Relaxed structures: Fm-3m SrSe(100) on Fdd2 PtF4(010)

6 cells of SrSe(100) on 5 of PtF4(010), with [01-1] along [100]; the film is strained by +4.5% and +4.3% in the plane and −1.3% along its normal. The learned potential PET-MAD placed the film on the substrate, for up to three pairs of terminations. DFT then relaxed up to 6 Å on each side of the interface, with the rest of the substrate held and the rest of the film rigid, and the same atoms of each slab alone.

The interface (160 F, 40 Pt, 36 Se and 36 Sr atoms), relaxed in r2SCAN+rVV10:
272
Lattice="7.9224 4.7468 0 -11.0715 9.4936 0 0 0 50.4" pbc="T T F"
F -3.838 4.849 6.746
F 1.545 4.849 6.746
F 6.928 4.849 6.746
F -6.682 9.596 6.746
F -1.299 9.596 6.746
F -1.267 4.852 7.437
F 4.116 4.852 7.437
F -9.495 9.598 7.437
F -4.112 9.598 7.437
F 1.272 9.598 7.437
Pt -0.038 0.374 8.334
Pt -2.882 5.121 8.334
Pt 2.501 5.121 8.334
Pt -5.726 9.867 8.334
Pt -0.343 9.867 8.334
F -3.114 3.351 8.879
F 2.269 3.351 8.879
F -5.958 8.098 8.879
F -0.575 8.098 8.879
F -3.419 12.844 8.879
F -4.646 5.592 9.221
F 0.737 5.592 9.221
F 6.12 5.592 9.221
F -7.49 10.339 9.221
F -2.107 10.339 9.221
F -0.473 3.162 9.869
F 4.91 3.162 9.869
F -8.701 7.909 9.869
F -3.317 7.909 9.869
F 2.066 7.909 9.869
F 0.95 0.809 10.029
F -1.894 5.556 10.029
F 3.49 5.556 10.029
F -4.738 10.303 10.029
F 0.645 10.303 10.029
Pt -5.56 4.8 10.767
Pt -0.177 4.8 10.767
Pt 5.206 4.8 10.767
Pt -8.404 9.546 10.767
Pt -3.021 9.546 10.767
F -3.929 4.2 11.493
F 1.454 4.2 11.493
F 6.837 4.2 11.493
F -6.773 8.947 11.493
F -1.39 8.947 11.493
F 2.901 1.873 11.628
F -5.326 6.619 11.628
F 0.057 6.619 11.628
F 5.44 6.619 11.628
F -2.787 11.366 11.628
F -1.199 4.224 12.348
F 4.185 4.224 12.348
F -9.426 8.971 12.348
F -4.043 8.971 12.348
F 1.341 8.971 12.348
F 0.171 1.864 12.395
F -2.673 6.611 12.395
F 2.71 6.611 12.395
F -5.517 11.357 12.395
F -0.134 11.357 12.395
Pt -1.437 2.399 13.204
Pt 3.946 2.399 13.204
Pt -4.281 7.145 13.204
Pt 1.102 7.145 13.204
Pt -1.742 11.892 13.204
F -3.173 3.076 14.017
F 2.211 3.076 14.017
F -4.603 5.466 14.006
F 0.781 5.466 14.006
F 6.164 5.466 14.006
F -6.017 7.823 14.017
F -0.633 7.823 14.017
F -7.447 10.213 14.006
F -2.063 10.213 14.006
F -3.478 12.569 14.017
F 0.933 0.72 14.8
F -0.481 3.076 14.79
F 4.902 3.076 14.79
F -1.911 5.466 14.8
F 3.472 5.466 14.8
F -8.708 7.823 14.79
F -3.325 7.823 14.79
F 2.058 7.823 14.79
F -4.755 10.213 14.8
F 0.628 10.213 14.8
Pt 1.254 2.399 15.603
Pt -6.973 7.145 15.603
Pt -1.59 7.145 15.603
Pt 3.794 7.145 15.603
Pt -4.434 11.892 15.603
F 2.886 1.89 16.405
F -3.907 4.248 16.416
F 1.476 4.248 16.416
F 6.859 4.248 16.416
F -5.341 6.637 16.405
F 0.042 6.637 16.405
F 5.426 6.637 16.405
F -6.751 8.995 16.416
F -1.368 8.995 16.416
F -2.802 11.384 16.405
F 0.206 1.875 17.189
F -1.227 4.263 17.199
F 4.156 4.263 17.199
F -2.638 6.622 17.189
F 2.746 6.622 17.189
F -9.454 9.01 17.199
F -4.071 9.01 17.199
F 1.312 9.01 17.199
F -5.482 11.368 17.189
F -0.098 11.368 17.189
Pt -0.015 0.025 18.002
Pt -2.859 4.772 18.002
Pt 2.524 4.772 18.002
Pt -5.703 9.519 18.002
Pt -0.32 9.519 18.002
F -3.18 3.093 18.804
F 2.203 3.093 18.804
F -4.595 5.449 18.814
F 0.789 5.449 18.814
F 6.172 5.449 18.814
F -6.025 7.84 18.804
F -0.641 7.84 18.804
F -7.439 10.196 18.814
F -2.055 10.196 18.814
F -3.485 12.587 18.804
F 0.941 0.702 19.587
F -0.489 3.093 19.598
F 4.894 3.093 19.598
F -1.903 5.449 19.587
F 3.48 5.449 19.587
F -8.716 7.84 19.598
F -3.333 7.84 19.598
F 2.05 7.84 19.598
F -4.747 10.196 19.587
F 0.636 10.196 19.587
Pt -5.551 4.772 20.4
Pt -0.168 4.772 20.4
Pt 5.216 4.772 20.4
Pt -8.395 9.519 20.4
Pt -3.012 9.519 20.4
F -3.953 4.245 21.229
F 1.487 4.369 21.194
F 0.082 6.616 21.169
F 5.632 6.565 21.177
F -1.407 8.997 21.226
F -2.701 11.328 21.237
F 2.869 1.807 21.308
F 6.824 4.3 21.263
F -5.369 6.6 21.319
F -6.813 9.008 21.284
F -2.727 6.546 21.91
F -9.463 8.998 21.942
F -1.148 4.252 21.974
F 4.246 4.316 21.979
F -4.081 9.033 21.957
F 1.25 8.984 21.96
F -5.63 11.315 22.038
F 0.504 2.191 22.055
F 2.724 6.766 22.089
F 0.067 11.401 22.097
Pt -1.206 2.095 22.819
Pt -4.255 7.227 22.811
Pt 1.035 7.181 22.797
Pt -1.603 11.918 22.767
Pt -7.217 11.613 22.984
F -3.488 12.409 23.332
F 4.941 6.411 23.603
F 0.884 5.506 23.729
F -0.736 7.575 23.677
F -1.776 10.265 23.653
F -4.481 5.636 23.804
F -5.64 8.03 23.957
F -8.467 8.131 24.145
F 0.89 0.615 24.271
F -3.147 8.014 24.264
F 1.838 7.861 24.419
F -0.379 2.861 24.565
F -6.096 12.102 24.595
F 2.398 2.653 24.654
F 6.399 4.818 24.784
Pt -1.867 6.757 25.127
Pt -4.196 12.5 25.129
F -2.825 3.877 25.224
Pt 4.403 6.833 25.418
F -3.907 10.589 25.397
Pt 0.872 1.912 25.744
F 3.703 4.97 25.847
Pt -7.505 7.74 25.837
F -0.168 10.625 25.874
F -2.454 12.784 25.897
F -0.752 5.441 26.046
Sr 1.546 6.054 26.009
F -6.704 9.611 25.993
Sr -4.493 8.502 26.341
F -3.131 6.285 26.587
Sr 3.859 2.562 26.743
F -0.568 1.182 26.843
F -9.013 10.321 26.902
F -4.886 12.738 26.965
F 3.607 7.515 27.098
F -6.409 7.354 27.451
Sr -2.069 3.822 27.555
Se 1.04 3.51 27.68
Sr -0.235 10.52 28.241
Sr -2.679 13.607 28.171
Se 0.12 7.394 28.485
Se -3.235 10.45 28.503
F 5.586 6.615 28.997
F -8.575 7.985 29.138
Se 2.321 7.153 29.311
Se -3.77 6.938 29.397
Se -7.353 11.184 29.724
Sr 1.261 3.047 31.068
Sr 5.462 5.871 31.147
Sr -7.571 8.547 31.196
Sr -1.174 7.163 31.282
Se -1.76 4.117 31.397
Sr -4.902 4.806 31.393
Se -4.357 8.017 31.433
Se -10.618 9.521 31.36
Se -0.1 10.187 31.422
Sr -3.246 11.12 31.36
Se -6.174 12.302 31.441
Se 2.106 6.152 31.45
Se 1.37 3.194 34.447
Sr -1.795 3.985 34.447
Se -4.961 4.776 34.447
Se 5.332 5.567 34.447
Sr 2.166 6.359 34.447
Se -1 7.15 34.447
Sr -4.165 7.941 34.447
Se -7.331 8.732 34.447
Sr -10.497 9.523 34.447
Sr -0.204 10.314 34.447
Se -3.37 11.105 34.447
Sr -6.535 11.897 34.447
Sr 1.37 3.194 37.531
Se -1.795 3.985 37.531
Sr -4.961 4.776 37.531
Sr 5.332 5.567 37.531
Se 2.166 6.359 37.531
Sr -1 7.15 37.531
Se -4.165 7.941 37.531
Sr -7.331 8.732 37.531
Se -10.497 9.523 37.531
Se -0.204 10.314 37.531
Sr -3.37 11.105 37.531
Se -6.535 11.897 37.531
Se 1.369 3.193 40.607
Sr -1.785 3.99 40.632
Se -4.962 4.775 40.607
Se 5.33 5.566 40.607
Sr 2.176 6.363 40.632
Se -1.001 7.149 40.607
Sr -4.155 7.945 40.632
Se -7.332 8.731 40.607
Sr -10.486 9.528 40.632
Sr -0.194 10.319 40.632
Se -3.371 11.104 40.607
Sr -6.525 11.901 40.632
Sr 1.374 3.193 43.622
Sr -4.958 4.775 43.622
Sr 5.335 5.567 43.622
Sr -0.996 7.149 43.622
Sr -7.328 8.731 43.622
Sr -3.367 11.104 43.622
Se -1.794 3.984 43.707
Se 2.167 6.357 43.707
Se -4.164 7.939 43.707
Se -10.495 9.522 43.707
Se -0.203 10.313 43.707
Se -6.534 11.895 43.707

The strained slab of Fm-3m SrSe(100) alone (36 Se and 36 Sr atoms), relaxed in r2SCAN+rVV10:
72
Lattice="7.9224 4.7468 0 -11.0715 9.4936 0 0 0 28.8" pbc="T T F"
Se 1.542 3.129 6.682
Se -4.789 4.711 6.682
Se 5.503 5.502 6.682
Se -0.828 7.085 6.682
Se -7.159 8.667 6.682
Se -3.198 11.04 6.682
Sr -1.622 3.919 6.767
Sr 2.339 6.292 6.767
Sr -3.992 7.875 6.767
Sr -10.323 9.457 6.767
Sr -0.031 10.248 6.767
Sr -6.362 11.83 6.767
Sr 1.543 3.129 9.756
Se -1.625 3.921 9.782
Sr -4.788 4.712 9.756
Sr 5.504 5.503 9.756
Se 2.336 6.294 9.782
Sr -0.827 7.085 9.756
Se -3.995 7.877 9.782
Sr -7.158 8.667 9.756
Se -10.326 9.459 9.782
Se -0.034 10.25 9.782
Sr -3.197 11.041 9.756
Se -6.365 11.832 9.782
Se 1.54 3.13 12.857
Sr -1.626 3.921 12.857
Se -4.791 4.712 12.857
Se 5.501 5.503 12.857
Sr 2.336 6.294 12.857
Se -0.83 7.085 12.857
Sr -3.996 7.876 12.857
Se -7.161 8.668 12.857
Sr -10.327 9.459 12.857
Sr -0.034 10.25 12.857
Se -3.2 11.041 12.857
Sr -6.366 11.832 12.857
Sr 1.54 3.13 15.941
Se -1.626 3.921 15.941
Sr -4.791 4.712 15.941
Sr 5.501 5.503 15.941
Se 2.336 6.294 15.941
Sr -0.83 7.085 15.941
Se -3.996 7.876 15.941
Sr -7.161 8.668 15.941
Se -10.327 9.459 15.941
Se -0.034 10.25 15.941
Sr -3.2 11.041 15.941
Se -6.366 11.832 15.941
Se 1.539 3.128 19.017
Sr -1.615 3.925 19.042
Se -4.792 4.711 19.017
Se 5.5 5.502 19.017
Sr 2.346 6.299 19.042
Se -0.831 7.084 19.017
Sr -3.985 7.881 19.042
Se -7.162 8.666 19.017
Sr -10.316 9.463 19.042
Sr -0.024 10.254 19.042
Se -3.201 11.04 19.017
Sr -6.355 11.837 19.042
Sr 1.543 3.129 22.033
Sr -4.788 4.711 22.033
Sr 5.505 5.502 22.033
Sr -0.827 7.084 22.033
Sr -7.158 8.667 22.033
Sr -3.197 11.04 22.033
Se -1.624 3.919 22.118
Se 2.337 6.293 22.118
Se -3.995 7.875 22.118
Se -10.326 9.457 22.118
Se -0.033 10.248 22.118
Se -6.365 11.831 22.118
